Relaxed point defects in MgGaGeN3 (P3m1)

Each is one defect in a periodic cell, named by the atoms that it adds and removes. Nearby atoms may have rearranged, and its site needn't be the most stable one. Unless it was free, the lattice is the bulk crystal's, which may come from another functional.

C in place of one N atom (CGa12Ge12Mg12N35, charge +1, atomic moments summing to 1.2 μB), relaxed in r2SCAN:
72
Lattice="9.6708 0 0 4.8354 8.3752 0 0 0 10.3591" pbc="T T T"
N 0.006 0.005 1.881
N 4.836 2.794 1.863
N 9.674 5.587 1.852
N 11.239 2.738 2.017
N 12.919 5.657 2.018
N 8.114 2.765 2.053
N 6.458 5.645 2.056
N 8.017 8.342 2.061
N 11.339 8.348 2.055
Ga 11.284 4.653 2.488
Ga 3.236 1.863 2.621
Ga 6.441 1.87 2.631
Ge 9.673 1.907 2.605
Ga 4.843 4.647 2.61
Ga 8.102 4.673 2.605
Ge 6.493 7.425 2.619
Ga 9.681 7.404 2.612
Ge 12.862 7.43 2.608
N 9.679 1.748 4.467
N 3.331 1.935 4.527
N 6.352 1.931 4.533
N 4.843 4.544 4.521
N 8.181 4.707 4.526
C 11.121 4.772 4.451
N 9.689 7.336 4.53
N 6.35 7.516 4.478
N 13.009 7.519 4.469
Ge 0.01 0.01 5.074
Mg 3.248 0.025 5.145
Ge 4.845 2.796 5.117
Mg 6.454 5.574 5.147
Mg 6.439 0.028 5.152
Mg 1.641 2.728 5.187
Mg 8.043 2.799 5.151
Mg 3.311 5.617 5.196
Ge 9.592 5.649 5.226
N 4.829 2.8 7.044
N 9.669 0.016 7.06
N 9.639 5.612 7.105
N 8.101 2.775 7.224
N 11.224 2.785 7.235
N 6.437 5.653 7.217
N 12.882 5.657 7.239
N 8 8.36 7.22
N 11.327 8.355 7.225
Ga 3.229 1.872 7.823
Ga 6.437 1.873 7.819
Ge 9.657 1.923 7.801
Ga 4.834 4.65 7.818
Ga 8.061 4.673 7.837
Ga 11.241 4.689 7.832
Ge 6.485 7.43 7.799
Ga 9.661 7.447 7.839
Ge 12.845 7.443 7.807
N 9.67 1.749 9.651
N 3.326 1.926 9.718
N 6.354 1.931 9.717
N 4.845 4.549 9.714
N 8.156 4.722 9.729
N 11.181 4.729 9.729
N 9.673 7.348 9.732
N 6.345 7.519 9.654
N 13.004 7.526 9.657
Ge 9.677 0.013 10.244
Mg 3.243 0.02 10.338
Mg 6.428 0.024 10.335
Mg 1.628 2.809 10.302
Ge 4.84 2.801 10.288
Mg 8.041 2.816 10.331
Mg 3.231 5.577 10.3
Mg 6.45 5.574 10.334
Ge 9.665 5.601 10.288

C in place of one N atom (CGa12Ge12Mg12N35, atomic moments summing to 0.7 μB), loosely relaxed in r2SCAN:
72
Lattice="9.6708 0 0 4.8354 8.3752 0 0 0 10.3591" pbc="T T T"
C 9.678 5.595 1.844
N 4.831 2.787 1.862
N 14.493 8.365 1.877
N 8.105 2.75 2.044
N 11.234 2.73 2.044
N 6.441 5.639 2.041
N 12.882 5.631 2.043
N 11.323 8.344 2.045
N 7.984 8.363 2.045
Ga 3.223 1.86 2.635
Ga 6.432 1.859 2.629
Ge 9.669 1.895 2.611
Ga 4.827 4.633 2.626
Ga 11.227 4.63 2.64
Ge 6.481 7.425 2.612
Ga 9.632 7.405 2.64
Ge 12.838 7.414 2.614
Ga 8.078 4.651 2.656
N 9.672 1.731 4.468
N 3.326 1.923 4.536
N 6.354 1.928 4.529
N 4.843 4.539 4.525
N 8.164 4.71 4.547
N 11.184 4.702 4.548
N 6.337 7.509 4.468
N 13.001 7.507 4.468
N 9.666 7.34 4.553
Mg 3.235 0.013 5.146
Mg 6.428 0.014 5.14
Mg 1.626 2.795 5.147
Ge 4.838 2.792 5.114
Mg 8.05 2.797 5.147
Mg 3.223 5.563 5.137
Mg 6.449 5.571 5.144
Ge 9.68 5.594 5.125
Ge 14.504 8.373 5.07
N 4.835 2.79 7.044
N 9.672 5.584 7.029
N 4.835 8.374 7.062
N 8.11 2.757 7.217
N 11.231 2.751 7.215
N 6.444 5.643 7.214
N 12.902 5.646 7.207
N 7.996 8.349 7.215
N 11.343 8.349 7.21
Ga 3.225 1.861 7.815
Ga 6.443 1.861 7.813
Ge 9.671 1.911 7.794
Ga 4.835 4.647 7.81
Ga 8.095 4.672 7.789
Ga 11.254 4.668 7.78
Ge 6.49 7.418 7.794
Ga 9.67 7.413 7.778
Ge 12.85 7.417 7.793
N 9.674 1.738 9.651
N 3.324 1.92 9.716
N 6.357 1.924 9.715
N 4.844 4.543 9.713
N 8.165 4.715 9.682
N 11.194 4.71 9.666
N 9.676 7.342 9.663
N 6.343 7.509 9.651
N 13.003 7.507 9.651
Ge 0 0 10.243
Mg 3.255 0.003 10.321
Mg 6.418 0.007 10.317
Mg 1.629 2.816 10.32
Ge 4.838 2.793 10.284
Mg 8.048 2.819 10.319
Mg 3.214 5.555 10.313
Mg 6.464 5.56 10.316
Ge 9.689 5.597 10.267

C in place of one N atom (CGa12Ge12Mg12N35, charge +3), loosely relaxed in r2SCAN:
72
Lattice="9.6708 0 0 4.8354 8.3752 0 0 0 10.3591" pbc="T T T"
Mg 8.088 2.822 0.085
Mg 6.486 5.594 0.082
N 8.531 4.929 0.401
C 9.149 5.287 1.546
N 4.799 2.769 1.858
N 14.482 8.36 1.882
N 11.181 2.736 2.01
N 12.848 5.635 2
N 7.96 8.311 2.009
N 11.305 8.309 2
N 8.036 2.695 2.161
N 6.355 5.609 2.159
Ga 3.209 1.848 2.619
Ga 6.366 1.818 2.649
Ge 9.635 1.87 2.644
Ga 4.759 4.602 2.648
Ga 11.376 4.556 2.618
Ge 6.437 7.408 2.643
Ge 12.832 7.409 2.613
Ga 9.635 7.557 2.606
Ga 7.856 4.532 2.898
N 9.68 1.72 4.485
N 3.299 1.905 4.511
N 6.297 1.886 4.536
N 4.78 4.51 4.535
N 11.151 4.693 4.46
N 9.641 7.309 4.453
N 6.33 7.523 4.485
N 12.993 7.502 4.46
N 8.105 4.679 4.82
Mg 3.217 0.012 5.139
Mg 8.016 2.655 5.142
Mg 1.619 2.777 5.142
Ge 4.803 2.773 5.122
Mg 6.308 5.613 5.141
Ge 9.707 5.605 5.067
Mg 12.871 5.564 5.137
Mg 11.253 8.364 5.135
Ge 14.497 8.37 5.089
N 4.848 2.799 7.049
N 9.739 5.627 6.998
N 0.02 0.012 7.077
Ga 8.073 4.661 7.07
N 6.536 0 7.201
N 8.131 2.763 7.24
N 11.247 2.767 7.211
N 3.268 5.659 7.202
N 6.458 5.661 7.238
N 8.018 8.358 7.211
Ga 11.319 4.663 7.708
Ga 9.697 7.476 7.708
Ga 3.25 1.877 7.801
Ga 6.451 1.888 7.821
Ge 9.696 1.921 7.806
Ga 4.86 4.643 7.82
Ge 6.511 7.437 7.806
Ge 12.878 7.435 7.788
N 11.321 4.687 9.623
N 9.72 7.47 9.622
N 13.025 7.521 9.645
N 9.683 1.765 9.664
N 3.365 1.945 9.698
N 6.427 2.019 9.719
N 4.959 4.558 9.719
N 6.37 7.504 9.665
Ge 10.059 5.814 10.144
Ge 0.02 0.012 10.248
Mg 3.247 0.049 10.302
Mg 6.501 0.114 10.288
Mg 1.663 2.792 10.303
Ge 4.868 2.811 10.291
Mg 3.345 5.573 10.287

C in place of one N atom (CGa12Ge12Mg12N35, charge +2, atomic moments summing to 0.7 μB), loosely relaxed in r2SCAN:
72
Lattice="9.6708 0 0 4.8354 8.3752 0 0 0 10.3591" pbc="T T T"
Mg 8.117 2.865 0.119
Mg 6.539 5.598 0.117
N 8.553 4.94 0.502
C 9.307 5.373 1.688
N 4.789 2.764 1.86
N 14.46 8.349 1.875
N 11.179 2.709 2.012
N 12.815 5.614 2.008
N 7.934 8.325 2.012
N 11.272 8.292 2.009
N 8.028 2.691 2.188
N 6.347 5.605 2.186
Ga 11.19 4.602 2.534
Ga 9.582 7.389 2.53
Ga 3.191 1.841 2.626
Ga 6.35 1.794 2.647
Ge 9.633 1.859 2.637
Ga 4.729 4.601 2.645
Ge 6.427 7.412 2.637
Ge 12.8 7.389 2.6
Ga 7.893 4.555 2.875
N 11.14 4.688 4.434
N 9.629 7.306 4.432
N 9.676 1.712 4.483
N 3.297 1.905 4.522
N 6.29 1.883 4.538
N 4.774 4.506 4.536
N 6.321 7.524 4.484
N 12.982 7.496 4.454
N 8.101 4.678 4.833
Mg 3.219 0.005 5.117
Mg 8.012 2.653 5.117
Mg 1.614 2.786 5.117
Ge 4.801 2.773 5.123
Mg 6.303 5.611 5.116
Ge 9.712 5.609 5.055
Mg 12.85 5.55 5.107
Mg 11.232 8.355 5.107
Ge 14.485 8.363 5.082
Ga 8.071 4.659 7.025
N 9.742 5.627 7
N 0.017 0.01 7.073
N 4.856 2.802 7.056
N 6.536 0.003 7.189
N 8.134 2.758 7.226
N 11.248 2.763 7.198
N 3.271 5.657 7.188
N 6.456 5.665 7.224
N 8.015 8.36 7.199
Ga 11.326 4.658 7.7
Ga 9.696 7.482 7.7
Ga 3.252 1.878 7.794
Ga 6.461 1.89 7.827
Ge 9.697 1.92 7.802
Ga 4.867 4.65 7.825
Ge 6.51 7.437 7.803
Ge 12.875 7.433 7.781
N 11.317 4.693 9.612
N 9.723 7.46 9.613
N 13.023 7.519 9.637
N 9.685 1.766 9.661
N 3.376 1.951 9.691
N 6.45 2.026 9.731
N 4.979 4.575 9.729
N 6.372 7.506 9.662
Ge 9.988 5.77 10.098
Ge 0.017 0.01 10.245
Mg 3.252 0.05 10.311
Mg 6.497 0.104 10.304
Mg 1.668 2.793 10.311
Ge 4.881 2.819 10.296
Mg 3.336 5.574 10.303

C in place of one N atom (CGa24Ge24Mg24N71, charge -1), relaxed in r2SCAN:
144
Lattice="-9.6708 0 -5.1796 4.8354 8.3752 -5.1796 4.8354 -8.3752 -10.3591" pbc="T T T"
C 0 -0.001 -18.825
N -1.627 -2.745 -18.656
N 3.19 -0.037 -18.657
Ge -1.619 -0.936 -18.098
Ge 1.62 -0.934 -18.098
N 0.001 -3.838 -16.173
N -3.331 -3.673 -16.175
N 4.847 -1.051 -16.178
N -1.515 -0.878 -16.214
N 1.519 -0.875 -16.214
N 0 1.751 -16.214
Ge 0.001 -0.001 -15.658
Mg -3.215 -5.579 -15.553
Mg -1.621 -2.816 -15.568
Mg 1.62 -2.813 -15.569
Mg 3.25 0.001 -15.568
Mg 6.439 0.001 -15.553
Mg -1.625 2.808 -15.572
N 0 -5.583 -13.663
N -4.837 -2.788 -13.668
N 4.834 -2.795 -13.668
N 4.835 2.795 -13.663
N 0 0.002 -13.649
N -3.272 -5.595 -13.474
N 3.272 -5.614 -13.499
N -1.611 -2.728 -13.482
N 1.611 -2.731 -13.484
N -3.171 -0.027 -13.487
N 3.17 -0.029 -13.482
N 6.481 -0.036 -13.474
N -1.56 2.763 -13.487
N 1.561 2.764 -13.487
N -3.225 5.642 -13.502
Ge -4.834 -6.507 -12.919
Ga -1.615 -6.519 -12.9
Ga 1.608 -6.513 -12.899
Ga -3.256 -3.71 -12.904
Ga -0.001 -3.73 -12.9
Ga 3.256 -3.708 -12.908
Ga 6.42 -3.706 -12.901
Ga -4.834 -0.967 -12.913
Ge -1.647 -0.95 -12.919
Ge 1.649 -0.951 -12.918
Ga 4.841 -0.968 -12.903
Ga -3.227 1.865 -12.9
Ge 0.001 1.904 -12.921
Ga 3.232 1.864 -12.902
Ga 6.453 1.858 -12.902
Ga -1.584 4.674 -12.91
N 4.836 -6.639 -11.084
N -1.507 -0.866 -11.058
N 1.505 -0.869 -11.057
N -0.001 1.743 -11.059
N -1.511 -6.458 -10.992
N 1.518 -6.46 -10.995
N 0.001 -3.837 -10.995
N -6.347 -3.656 -11.001
N -3.328 -3.655 -10.996
N 3.325 -3.67 -11.003
N 4.83 -1.056 -10.996
N -4.837 -1.045 -11.008
N -3.323 1.921 -10.996
N 3.321 1.92 -10.997
N 6.347 1.918 -10.993
N -4.835 4.545 -10.998
N 4.833 4.541 -11.004
N -1.512 4.718 -11.007
N 1.505 4.717 -11.009
Ge 0 0.003 -10.474
Mg -3.209 -5.568 -10.393
Ge 0.002 -5.588 -10.421
Mg 3.217 -5.578 -10.376
Ge -4.838 -2.788 -10.418
Mg -1.617 -2.815 -10.392
Mg 1.62 -2.819 -10.39
Ge 4.834 -2.799 -10.413
Mg -3.249 0.009 -10.392
Mg 3.248 0.007 -10.392
Mg 6.427 0.001 -10.393
Ge -4.837 2.798 -10.421
Mg -1.631 2.815 -10.389
Mg 1.629 2.813 -10.393
Ge 4.837 2.793 -10.423
Mg -3.221 5.575 -10.376
Ge -0.003 5.588 -10.418
Mg 3.216 5.561 -10.395
N -4.838 -2.787 -8.494
N 0 0.003 -8.48
N -4.835 2.791 -8.487
N 4.836 2.794 -8.486
N 0.002 5.585 -8.495
N 3.273 -5.596 -8.297
N -1.613 -2.727 -8.312
N 1.611 -2.724 -8.311
N -6.498 -0.025 -8.323
N -3.171 -0.029 -8.314
N 3.17 -0.025 -8.312
N -1.557 2.76 -8.312
N 1.56 2.764 -8.314
N -3.21 5.632 -8.298
N 3.225 5.641 -8.323
Ga -3.26 -3.701 -7.733
Ga 0.002 -3.726 -7.727
Ga 3.256 -3.711 -7.728
Ge -8.017 -0.953 -7.744
Ga -4.841 -0.962 -7.732
Ge -1.653 -0.95 -7.739
Ge 1.652 -0.95 -7.74
Ga -6.445 1.867 -7.719
Ga -3.23 1.867 -7.723
Ge 0.001 1.911 -7.739
Ga 3.23 1.87 -7.724
Ga -4.836 4.66 -7.722
Ga -1.584 4.678 -7.726
Ga 1.581 4.679 -7.731
Ga 4.835 4.654 -7.722
Ga -0.001 7.414 -7.724
N -8.164 -0.868 -5.908
N -1.506 -0.866 -5.885
N 1.504 -0.866 -5.885
N 0.002 1.74 -5.884
N 3.333 7.505 -5.906
N -4.839 -1.046 -5.83
N -6.351 1.914 -5.817
N -3.322 1.917 -5.822
N 3.322 1.921 -5.824
N -1.501 4.709 -5.822
N 1.515 4.714 -5.829
Ge 0 0.003 -5.289
Mg 1.614 -2.814 -5.214
Mg -6.436 0.002 -5.196
Mg -3.252 0.008 -5.21
Mg 3.246 0.011 -5.215
Ge -4.838 2.791 -5.241
Mg -1.631 2.809 -5.211
Mg 1.632 2.814 -5.21
Ge 0.005 5.583 -5.233
Mg 3.219 5.573 -5.196
N 0.001 0 -3.309
N -3.17 -0.028 -3.14
N 1.561 2.76 -3.14
Ge -1.654 -0.954 -2.563
Ge 0 1.91 -2.561
Ge 0.001 -0.001 -0.083
